Relaxed point defects in NbPS (Immm)

Each is one defect in a periodic cell, named by the atoms that it adds and removes. Nearby atoms may have rearranged, and its site needn't be the most stable one. Unless it was free, the lattice is the bulk crystal's, which may come from another functional.

One interstitial H atom (HNb4P4S4), relaxed in r2SCAN with the lattice free:
13
Lattice="-3.4385 0.0123 -4.7851 -6.8811 0.0295 0.0031 -1.7448 6.0922 -7.176" pbc="T T T"
P -10.372 6.095 -10.731
P -6.931 6.088 -10.734
Nb -8.652 4.615 -9.525
Nb -5.229 4.568 -9.414
P -6.942 6.104 -8.219
P -3.482 6.057 -8.213
S -5.218 3.481 -7.076
S -8.64 3.608 -7.076
H -7.248 3.646 -7.07
S -6.934 2.626 -4.677
S -3.509 2.606 -4.691
Nb -3.446 1.324 -2.314
Nb -6.912 1.431 -2.285
